Relaxed structures: I4/mmm Ba2SnO4(001) on Pnma BaCu2Se2(100)

5 cells of Ba2SnO4(001) on 2 of BaCu2Se2(100), with [010] along [010]; the film is strained by +3.8% and +0.8% in the plane and −1.3% along its normal. The learned potential PET-MAD placed the film on the substrate, for up to three pairs of terminations. DFT then relaxed up to 6 Å on each side of the interface, with the rest of the substrate held and the rest of the film rigid, and the same atoms of each slab alone.

The interface (50 Ba, 40 Cu, 60 O, 40 Se and 15 Sn atoms), relaxed in r2SCAN+rVV10:
205
Lattice="4.1754 0 0 0 21.5032 0 0 0 56" pbc="T T F"
Se 3.13 4.969 6.933
Se 3.13 15.721 6.933
Ba 1.041 7.089 7.767
Ba 1.041 17.84 7.767
Ba 3.131 2.05 8.044
Ba 3.131 12.801 8.044
Se 1.044 10.358 8.499
Se 1.044 21.11 8.499
Cu 3.12 4.954 9.363
Cu 3.12 15.706 9.363
Cu 3.131 9.573 9.564
Cu 3.131 20.325 9.564
Se 1.044 3.571 10.066
Se 1.044 14.322 10.066
Se 3.131 7.217 10.386
Se 3.131 17.969 10.386
Cu 1.043 1.117 10.651
Cu 1.043 11.869 10.651
Cu 1.039 5.888 10.96
Cu 1.039 16.64 10.96
Se 3.13 0.394 11.664
Se 3.13 11.146 11.664
Ba 1.044 8.845 12.475
Ba 1.044 19.597 12.475
Ba 3.131 3.469 12.638
Ba 3.131 14.221 12.638
Se 1.044 5.796 13.421
Se 1.044 16.548 13.421
Cu 3.131 0.466 14.195
Cu 3.131 11.217 14.195
Cu 3.131 6.573 14.411
Cu 3.131 17.325 14.411
Se 1.044 1.822 14.728
Se 1.044 12.573 14.728
Se 3.131 8.93 15.14
Se 3.131 19.681 15.14
Cu 1.044 4.179 15.458
Cu 1.044 14.93 15.458
Cu 1.044 10.286 15.674
Cu 1.044 21.037 15.674
Se 3.131 4.955 16.448
Se 3.131 15.707 16.448
Ba 1.044 7.282 17.23
Ba 1.044 18.034 17.23
Ba 3.131 1.906 17.394
Ba 3.131 12.658 17.394
Se 1.044 10.331 18.176
Se 1.044 21.083 18.176
Cu 3.131 4.91 18.95
Cu 3.131 15.662 18.95
Cu 3.131 9.554 19.166
Cu 3.131 20.306 19.166
Se 1.044 3.554 19.484
Se 1.044 14.306 19.484
Se 3.131 7.198 19.896
Se 3.131 17.949 19.896
Cu 1.044 1.197 20.213
Cu 1.044 11.949 20.213
Cu 1.044 5.842 20.429
Cu 1.044 16.593 20.429
Se 3.131 0.42 21.204
Se 3.131 11.172 21.204
Ba 1.044 8.845 21.986
Ba 1.044 19.597 21.986
Ba 3.131 3.469 22.149
Ba 3.131 14.221 22.149
Se 1.044 5.796 22.931
Se 1.044 16.548 22.931
Cu 3.131 0.466 23.706
Cu 3.131 11.217 23.706
Cu 3.131 6.573 23.922
Cu 3.131 17.325 23.922
Se 1.044 1.822 24.239
Se 1.044 12.573 24.239
Se 3.131 8.93 24.651
Se 3.131 19.681 24.651
Cu 1.043 20.998 24.845
Cu 1.031 4.135 24.955
Cu 1.042 10.26 25.034
Cu 1.062 14.936 24.982
Se 3.118 4.891 25.84
Se 3.148 15.703 25.943
Ba 1.012 7.202 26.665
Ba 1.123 18.036 26.805
Ba 3.131 12.677 26.889
Ba 3.154 1.921 27.124
Se 1.032 10.33 27.71
Cu 3.158 4.97 28.321
Cu 2.747 15.563 28.54
Cu 3.116 9.609 28.579
Se 1.111 21.333 28.706
Se 1.059 3.906 28.948
Cu 3.204 20.196 28.889
Se 1.054 13.919 29.001
Se 3.039 7.292 29.127
Se 3.328 17.808 29.18
Cu 0.951 6.689 30.039
Cu 0.898 10.795 29.964
Cu 0.622 16.011 29.994
Cu 0.968 1.789 30.078
O 0.817 10.955 31.783
Ba 2.93 13.366 31.83
O 0.803 2.301 31.916
Ba 2.962 4.456 31.909
O 0.784 15.508 31.946
O 0.83 6.649 31.965
Ba 2.937 0.027 32.06
Ba 2.94 8.775 32.055
O 0.808 19.618 32.129
Ba 2.829 17.587 32.212
O 2.917 11.013 33.83
O 0.823 13.157 33.768
O 2.916 2.399 33.925
O 0.839 4.515 33.906
O 0.836 8.871 33.911
Sn 0.83 11.035 33.865
Sn 0.831 2.367 33.963
Sn 0.842 6.654 33.976
O 2.929 6.701 33.967
Sn 0.798 15.321 33.975
O 2.885 15.277 33.953
O 0.822 0.265 34.062
Sn 0.806 19.62 34.114
O 2.895 19.623 34.132
O 0.792 17.447 34.158
Ba 2.92 4.519 35.843
Ba 2.92 8.874 35.826
Ba 2.902 13.138 35.81
Ba 2.907 0.292 35.905
O 0.827 11.046 35.926
Ba 2.892 17.432 35.923
O 0.828 2.454 36.016
O 0.84 6.706 36.006
O 0.799 15.171 36.011
O 0.808 19.633 36.124
O 2.909 0.25 38.47
O 2.909 4.551 38.47
O 2.909 8.851 38.47
O 2.909 13.152 38.47
O 2.909 17.453 38.47
Ba 0.821 2.4 38.613
Ba 0.821 6.701 38.613
Ba 0.821 11.002 38.613
Ba 0.821 15.302 38.613
Ba 0.821 19.603 38.613
O 0.821 0.25 40.521
Sn 2.909 0.251 40.52
O 2.909 2.401 40.52
O 0.821 4.55 40.521
Sn 2.909 4.551 40.52
O 2.909 6.702 40.52
O 0.821 8.851 40.521
Sn 2.909 8.852 40.52
O 2.909 11.003 40.52
O 0.821 13.152 40.521
Sn 2.909 13.152 40.52
O 2.909 15.303 40.52
O 0.821 17.452 40.521
Sn 2.909 17.453 40.52
O 2.909 19.604 40.52
Ba 0.822 2.4 42.427
Ba 0.822 6.701 42.427
Ba 0.822 11.002 42.427
Ba 0.822 15.302 42.427
Ba 0.822 19.603 42.427
O 2.909 0.25 42.571
O 2.909 4.55 42.571
O 2.909 8.851 42.571
O 2.909 13.152 42.571
O 2.909 17.452 42.571
O 0.82 2.406 45.011
O 0.82 6.706 45.011
O 0.82 11.007 45.011
O 0.82 15.308 45.011
O 0.82 19.608 45.011
Ba 2.905 0.249 45.157
Ba 2.905 4.55 45.157
Ba 2.905 8.851 45.157
Ba 2.905 13.151 45.157
Ba 2.905 17.452 45.157
O 0.82 0.252 47.062
Sn 0.819 2.402 47.059
O 2.907 2.4 47.053
O 0.82 4.553 47.062
Sn 0.819 6.703 47.059
O 2.907 6.701 47.053
O 0.82 8.854 47.062
Sn 0.819 11.004 47.059
O 2.907 11.002 47.053
O 0.82 13.154 47.062
Sn 0.819 15.304 47.059
O 2.907 15.302 47.053
O 0.82 17.455 47.062
Sn 0.819 19.605 47.059
O 2.907 19.603 47.053
Ba 2.91 0.25 48.953
Ba 2.91 4.551 48.953
Ba 2.91 8.851 48.953
Ba 2.91 13.152 48.953
Ba 2.91 17.452 48.953
O 0.816 2.404 49.079
O 0.816 6.705 49.079
O 0.816 11.006 49.079
O 0.816 15.306 49.079
O 0.816 19.607 49.079

The strained slab of I4/mmm Ba2SnO4(001) alone (30 Ba, 60 O and 15 Sn atoms), relaxed in r2SCAN+rVV10:
105
Lattice="4.1754 0 0 0 21.5032 0 0 0 30.24" pbc="T T F"
O 0.829 2.423 6.553
O 0.829 6.725 6.553
O 0.83 11.021 6.553
O 0.829 15.326 6.552
O 0.83 19.627 6.553
Ba 2.914 0.27 6.697
Ba 2.921 4.571 6.697
Ba 2.915 8.873 6.697
Ba 2.918 13.174 6.697
Ba 2.918 17.473 6.697
O 0.829 0.272 8.573
Sn 0.829 2.422 8.571
O 2.917 2.422 8.581
O 0.829 4.572 8.571
Sn 0.829 6.723 8.571
O 2.917 6.722 8.582
O 0.829 8.873 8.574
Sn 0.829 11.023 8.571
O 2.917 11.024 8.581
O 0.829 13.174 8.57
Sn 0.829 15.324 8.57
O 2.917 15.324 8.58
O 0.829 17.474 8.571
Sn 0.829 19.625 8.571
O 2.917 19.624 8.581
Ba 2.917 0.272 10.482
Ba 2.915 4.572 10.482
Ba 2.916 8.872 10.482
Ba 2.916 13.173 10.482
Ba 2.916 17.474 10.482
O 0.83 2.423 10.619
O 0.83 6.722 10.619
O 0.83 11.026 10.619
O 0.83 15.324 10.619
O 0.83 19.624 10.619
O 2.918 0.271 13.07
O 2.918 4.571 13.07
O 2.918 8.872 13.07
O 2.918 13.173 13.07
O 2.918 17.473 13.07
Ba 0.83 2.421 13.213
Ba 0.83 6.722 13.213
Ba 0.83 11.022 13.213
Ba 0.83 15.323 13.213
Ba 0.83 19.624 13.213
O 0.83 0.27 15.121
Sn 2.918 0.271 15.12
O 2.918 2.422 15.12
O 0.83 4.571 15.121
Sn 2.918 4.572 15.12
O 2.918 6.723 15.12
O 0.83 8.872 15.121
Sn 2.918 8.873 15.12
O 2.918 11.023 15.12
O 0.83 13.172 15.121
Sn 2.918 13.173 15.12
O 2.918 15.324 15.12
O 0.83 17.473 15.121
Sn 2.918 17.474 15.12
O 2.918 19.625 15.12
Ba 0.831 2.421 17.027
Ba 0.831 6.721 17.027
Ba 0.831 11.022 17.027
Ba 0.831 15.323 17.027
Ba 0.831 19.624 17.027
O 2.918 0.271 17.17
O 2.918 4.571 17.17
O 2.918 8.872 17.17
O 2.918 13.172 17.17
O 2.918 17.473 17.17
O 0.829 2.426 19.61
O 0.829 6.727 19.61
O 0.829 11.028 19.61
O 0.829 15.328 19.61
O 0.829 19.629 19.61
Ba 2.913 0.27 19.757
Ba 2.913 4.571 19.757
Ba 2.913 8.871 19.757
Ba 2.913 13.172 19.757
Ba 2.913 17.473 19.757
O 0.829 0.273 21.661
Sn 0.828 2.423 21.659
O 2.916 2.421 21.652
O 0.829 4.574 21.661
Sn 0.828 6.724 21.659
O 2.916 6.722 21.652
O 0.829 8.874 21.661
Sn 0.828 11.024 21.659
O 2.916 11.022 21.652
O 0.829 13.175 21.661
Sn 0.828 15.325 21.659
O 2.916 15.323 21.652
O 0.829 17.476 21.661
Sn 0.828 19.625 21.659
O 2.916 19.624 21.652
Ba 2.919 0.271 23.553
Ba 2.919 4.571 23.553
Ba 2.919 8.872 23.553
Ba 2.919 13.173 23.553
Ba 2.919 17.473 23.553
O 0.825 2.425 23.678
O 0.825 6.726 23.678
O 0.825 11.026 23.678
O 0.825 15.327 23.678
O 0.825 19.628 23.678

The interface (50 Ba, 40 Cu, 60 O, 40 Se and 15 Sn atoms), relaxed in r2SCAN+rVV10:
205
Lattice="4.1754 0 0 0 21.5032 0 0 0 56" pbc="T T F"
Ba 3.128 3.75 6.933
Ba 3.128 14.502 6.933
Se 1.042 5.989 7.228
Se 1.042 16.741 7.228
Cu 3.128 7.029 7.723
Cu 3.128 17.78 7.723
Cu 3.134 0.567 8.424
Cu 3.134 11.319 8.424
Se 1.043 1.842 8.479
Se 1.043 12.594 8.479
Se 3.13 9.015 8.983
Se 3.13 19.766 8.983
Cu 1.041 4.359 9.265
Cu 1.041 15.11 9.265
Cu 1.045 10.213 9.548
Cu 1.045 20.964 9.548
Se 3.13 4.92 10.335
Se 3.13 15.671 10.335
Ba 1.041 7.297 11.004
Ba 1.041 18.049 11.004
Ba 3.131 1.909 11.373
Ba 3.131 12.661 11.373
Se 1.044 10.331 12.038
Se 1.044 21.083 12.038
Cu 3.131 4.91 12.812
Cu 3.131 15.662 12.812
Cu 3.131 9.554 13.028
Cu 3.131 20.306 13.028
Se 1.044 3.554 13.346
Se 1.044 14.306 13.346
Se 3.131 7.198 13.758
Se 3.131 17.949 13.758
Cu 1.044 1.197 14.075
Cu 1.044 11.949 14.075
Cu 1.044 5.842 14.291
Cu 1.044 16.593 14.291
Se 3.131 0.42 15.065
Se 3.131 11.172 15.065
Ba 1.044 8.845 15.848
Ba 1.044 19.597 15.848
Ba 3.131 3.469 16.011
Ba 3.131 14.221 16.011
Se 1.044 5.796 16.793
Se 1.044 16.548 16.793
Cu 3.131 0.466 17.568
Cu 3.131 11.217 17.568
Cu 3.131 6.573 17.783
Cu 3.131 17.325 17.783
Se 1.044 1.822 18.101
Se 1.044 12.573 18.101
Se 3.131 8.93 18.513
Se 3.131 19.681 18.513
Cu 1.044 4.179 18.83
Cu 1.044 14.93 18.83
Cu 1.044 10.286 19.046
Cu 1.044 21.037 19.046
Se 3.131 4.955 19.821
Se 3.131 15.707 19.821
Ba 1.044 7.282 20.603
Ba 1.044 18.034 20.603
Ba 3.131 1.906 20.766
Ba 3.131 12.658 20.766
Se 1.044 10.331 21.548
Se 1.044 21.083 21.548
Cu 3.131 4.91 22.323
Cu 3.131 15.662 22.323
Cu 3.131 9.554 22.539
Cu 3.131 20.306 22.539
Se 1.044 3.554 22.856
Se 1.044 14.306 22.856
Se 3.131 7.198 23.268
Se 3.131 17.949 23.268
Cu 1.044 1.197 23.586
Cu 1.044 11.949 23.586
Cu 1.044 5.842 23.802
Cu 1.044 16.593 23.802
Se 3.131 0.4 24.469
Se 3.131 11.196 24.708
Ba 1.044 19.595 25.167
Ba 1.044 8.899 25.312
Ba 3.131 3.419 25.626
Ba 3.13 14.144 25.884
Se 1.043 5.831 26.227
Se 1.042 16.598 26.231
Cu 3.131 0.312 26.928
Cu 3.13 6.669 26.994
Cu 3.13 17.28 27.146
Se 1.043 1.478 27.376
Cu 3.13 11.221 27.457
Cu 1.042 20.794 28.143
Se 1.042 12.331 28.18
Se 3.13 19.613 28.164
Se 3.13 8.707 28.345
Cu 1.042 9.982 28.426
Cu 1.042 3.23 28.864
Se 3.13 4.229 28.991
Se 3.129 15.312 29.105
Ba 1.042 6.434 29.531
Ba 1.042 17.681 29.532
Cu 1.042 14.337 29.857
Ba 3.128 12.064 31.817
O 1.04 5.846 31.93
O 1.041 14.149 31.933
O 1.04 18.455 31.884
O 1.04 1.29 31.979
O 1.04 9.889 31.98
Ba 3.128 20.841 31.972
Ba 3.128 3.418 32.072
Ba 3.128 8.006 32.171
Ba 3.128 16.204 32.211
O 1.04 3.519 33.927
O 1.04 12.079 33.936
Sn 1.04 18.53 33.929
O 3.128 18.517 33.928
O 1.04 20.654 33.923
Sn 1.04 1.33 33.983
O 3.128 1.31 33.992
Sn 1.04 5.679 33.96
O 3.128 5.67 33.958
O 1.04 7.824 34.048
Sn 1.04 9.986 34
O 3.128 9.956 34.001
Sn 1.04 14.16 33.984
O 3.128 14.194 33.968
O 1.04 16.338 33.965
Ba 3.128 20.66 35.847
Ba 3.128 3.515 35.859
Ba 3.128 7.793 35.893
Ba 3.128 12.076 35.876
Ba 3.128 16.384 35.878
O 1.04 1.331 36.011
O 1.04 5.625 36.01
O 1.04 9.996 36.039
O 1.04 14.208 36.021
O 1.04 18.512 35.983
O 3.128 3.485 38.465
O 3.128 7.785 38.465
O 3.128 12.086 38.465
O 3.128 16.387 38.465
O 3.128 20.687 38.465
Ba 1.04 1.334 38.608
Ba 1.04 5.635 38.608
Ba 1.04 9.936 38.608
Ba 1.04 14.236 38.608
Ba 1.04 18.537 38.608
O 3.128 1.335 40.515
O 1.04 3.484 40.515
Sn 3.128 3.485 40.515
O 3.128 5.636 40.515
O 1.04 7.785 40.515
Sn 3.128 7.786 40.515
O 3.128 9.937 40.515
O 1.04 12.086 40.515
Sn 3.128 12.086 40.515
O 3.128 14.237 40.515
O 1.04 16.386 40.515
Sn 3.128 16.387 40.515
O 3.128 18.538 40.515
O 1.04 20.687 40.515
Sn 3.128 20.688 40.515
Ba 1.04 1.334 42.422
Ba 1.04 5.635 42.422
Ba 1.04 9.935 42.422
Ba 1.04 14.236 42.422
Ba 1.04 18.537 42.422
O 3.128 3.485 42.565
O 3.128 7.785 42.565
O 3.128 12.086 42.565
O 3.128 16.386 42.565
O 3.128 20.687 42.565
O 1.039 1.34 45.005
O 1.039 5.64 45.005
O 1.039 9.941 45.005
O 1.039 14.242 45.005
O 1.039 18.542 45.005
Ba 3.123 3.484 45.152
Ba 3.123 7.785 45.152
Ba 3.123 12.085 45.152
Ba 3.123 16.386 45.152
Ba 3.123 20.686 45.152
O 3.126 1.334 47.047
O 3.126 5.635 47.047
O 3.126 9.936 47.047
O 3.126 14.236 47.047
O 3.126 18.537 47.047
Sn 1.038 1.336 47.054
O 1.039 3.487 47.056
Sn 1.038 5.637 47.054
O 1.039 7.788 47.056
Sn 1.038 9.938 47.054
O 1.039 12.088 47.056
Sn 1.038 14.238 47.054
O 1.039 16.389 47.056
Sn 1.038 18.539 47.054
O 1.039 20.69 47.056
Ba 3.129 3.485 48.947
Ba 3.129 7.785 48.947
Ba 3.129 12.086 48.947
Ba 3.129 16.387 48.947
Ba 3.129 20.687 48.947
O 1.035 1.338 49.073
O 1.035 5.639 49.073
O 1.035 9.94 49.073
O 1.035 14.24 49.073
O 1.035 18.541 49.073

The interface (50 Ba, 40 Cu, 60 O, 40 Se and 15 Sn atoms), relaxed in r2SCAN+rVV10:
205
Lattice="4.1754 0 0 0 21.5032 0 0 0 56" pbc="T T F"
Cu 3.131 0.571 6.921
Cu 3.131 11.322 6.921
Se 1.043 1.733 7.015
Se 1.043 12.485 7.015
Cu 3.126 6.702 7.301
Cu 3.126 17.454 7.301
Se 3.131 8.948 7.483
Se 3.131 19.7 7.483
Cu 1.044 3.889 7.983
Cu 1.044 14.64 7.983
Cu 1.043 10.225 8.072
Cu 1.043 20.977 8.072
Se 3.131 4.876 8.653
Se 3.131 15.627 8.653
Ba 1.04 7.314 9.686
Ba 1.04 18.066 9.686
Ba 3.131 1.835 9.813
Ba 3.131 12.587 9.813
Se 1.044 10.33 10.593
Se 1.044 21.082 10.593
Cu 3.128 4.884 11.332
Cu 3.128 15.636 11.332
Cu 3.131 9.554 11.537
Cu 3.131 20.306 11.537
Se 1.044 3.554 11.855
Se 1.044 14.306 11.855
Se 3.131 7.198 12.267
Se 3.131 17.949 12.267
Cu 1.044 1.197 12.584
Cu 1.044 11.949 12.584
Cu 1.044 5.842 12.8
Cu 1.044 16.593 12.8
Se 3.131 0.42 13.575
Se 3.131 11.172 13.575
Ba 1.044 8.845 14.357
Ba 1.044 19.597 14.357
Ba 3.131 3.469 14.52
Ba 3.131 14.221 14.52
Se 1.044 5.796 15.302
Se 1.044 16.548 15.302
Cu 3.131 0.466 16.077
Cu 3.131 11.217 16.077
Cu 3.131 6.573 16.293
Cu 3.131 17.325 16.293
Se 1.044 1.822 16.61
Se 1.044 12.573 16.61
Se 3.131 8.93 17.022
Se 3.131 19.681 17.022
Cu 1.044 4.179 17.339
Cu 1.044 14.93 17.339
Cu 1.044 10.286 17.555
Cu 1.044 21.037 17.555
Se 3.131 4.955 18.33
Se 3.131 15.707 18.33
Ba 1.044 7.282 19.112
Ba 1.044 18.034 19.112
Ba 3.131 1.906 19.275
Ba 3.131 12.658 19.275
Se 1.044 10.331 20.057
Se 1.044 21.083 20.057
Cu 3.131 4.91 20.832
Cu 3.131 15.662 20.832
Cu 3.131 9.554 21.048
Cu 3.131 20.306 21.048
Se 1.044 3.554 21.365
Se 1.044 14.306 21.365
Se 3.131 7.198 21.777
Se 3.131 17.949 21.777
Cu 1.044 1.197 22.095
Cu 1.044 11.949 22.095
Cu 1.044 5.842 22.311
Cu 1.044 16.593 22.311
Se 3.131 0.42 23.085
Se 3.131 11.172 23.085
Ba 1.044 8.845 23.867
Ba 1.044 19.597 23.867
Ba 3.164 3.507 23.991
Ba 3.161 14.256 24.009
Se 1.042 5.874 24.847
Se 1.108 16.537 24.964
Cu 2.469 0.436 25.518
Cu 3.142 11.115 25.536
Se 1.058 12.541 25.936
Cu 3.137 6.498 25.96
Se 1.117 2.3 26.089
Cu 3.223 17.214 26.167
Se 3.223 19.742 26.365
Se 3.178 8.882 26.593
Cu 0.257 0.315 26.943
Cu 1.416 4.722 26.919
Cu 1.071 10.326 27.015
Cu 1.172 16.358 27.444
Ba 3.136 12.896 28.318
Se 3.392 5.133 28.386
Se 3.271 16.408 28.674
Ba 1.25 7.602 28.998
Ba 1.33 19.401 28.967
Se 3.496 0.313 29.167
Ba 1.377 2.655 29.323
Se 1.067 10.757 29.395
O 1.335 7.229 31.724
O 1.343 2.921 31.861
O 1.354 19.904 31.924
Ba 3.417 5.154 32.024
Ba 3.362 9.791 31.985
O 1.347 15.76 32.134
Ba 3.428 17.741 32.135
Ba 3.435 0.622 32.213
O 1.379 11.794 32.172
Ba 3.469 13.746 32.234
O 1.335 5.106 33.85
O 3.419 7.237 33.835
Sn 1.331 7.3 33.819
O 1.34 0.749 33.947
Sn 1.339 2.945 33.918
O 3.427 2.949 33.922
O 1.326 9.405 33.891
Sn 1.347 20.041 33.976
O 3.436 20.077 34.004
Sn 1.346 11.576 34.136
O 3.438 11.555 34.128
Sn 1.349 15.818 34.14
O 3.436 15.821 34.125
O 1.348 17.944 34.069
O 1.343 13.712 34.26
Ba 3.425 5.13 35.822
Ba 3.43 0.778 35.883
O 1.333 7.23 35.912
Ba 3.428 9.325 35.871
O 1.34 2.959 35.97
Ba 3.431 13.691 35.998
Ba 3.435 18 35.953
O 1.348 20.158 36.031
O 1.352 11.417 36.139
O 1.349 15.905 36.16
O 3.431 0.784 38.51
O 3.431 5.085 38.51
O 3.431 9.385 38.51
O 3.431 13.686 38.51
O 3.431 17.987 38.51
Ba 1.343 2.934 38.653
Ba 1.343 7.235 38.653
Ba 1.343 11.536 38.653
Ba 1.343 15.836 38.653
Ba 1.343 20.137 38.653
O 1.342 0.784 40.56
Sn 3.43 0.785 40.56
O 3.431 2.935 40.56
O 1.342 5.084 40.56
Sn 3.43 5.085 40.56
O 3.431 7.236 40.56
O 1.342 9.385 40.56
Sn 3.43 9.386 40.56
O 3.431 11.537 40.56
O 1.342 13.686 40.56
Sn 3.43 13.687 40.56
O 3.431 15.837 40.56
O 1.342 17.986 40.56
Sn 3.43 17.987 40.56
O 3.431 20.138 40.56
Ba 1.343 2.934 42.467
Ba 1.343 7.235 42.467
Ba 1.343 11.536 42.467
Ba 1.343 15.836 42.467
Ba 1.343 20.137 42.467
O 3.431 0.784 42.61
O 3.431 5.084 42.61
O 3.431 9.385 42.61
O 3.431 13.686 42.61
O 3.431 17.986 42.61
O 1.342 2.94 45.05
O 1.342 7.24 45.05
O 1.342 11.541 45.05
O 1.342 15.842 45.05
O 1.342 20.142 45.05
Ba 3.426 0.783 45.197
Ba 3.426 5.084 45.197
Ba 3.426 9.385 45.197
Ba 3.426 13.685 45.197
Ba 3.426 17.986 45.197
O 1.341 0.786 47.101
Sn 1.341 2.936 47.099
O 3.428 2.934 47.092
O 1.341 5.087 47.101
Sn 1.341 7.237 47.099
O 3.428 7.235 47.092
O 1.341 9.388 47.101
Sn 1.341 11.537 47.099
O 3.428 11.536 47.092
O 1.341 13.688 47.101
Sn 1.341 15.838 47.099
O 3.428 15.836 47.092
O 1.341 17.989 47.101
Sn 1.341 20.139 47.099
O 3.428 20.137 47.092
Ba 3.432 0.784 48.993
Ba 3.432 5.085 48.993
Ba 3.432 9.385 48.993
Ba 3.432 13.686 48.993
Ba 3.432 17.986 48.993
O 1.338 2.938 49.118
O 1.338 7.239 49.118
O 1.338 11.54 49.118
O 1.338 15.84 49.118
O 1.338 20.141 49.118
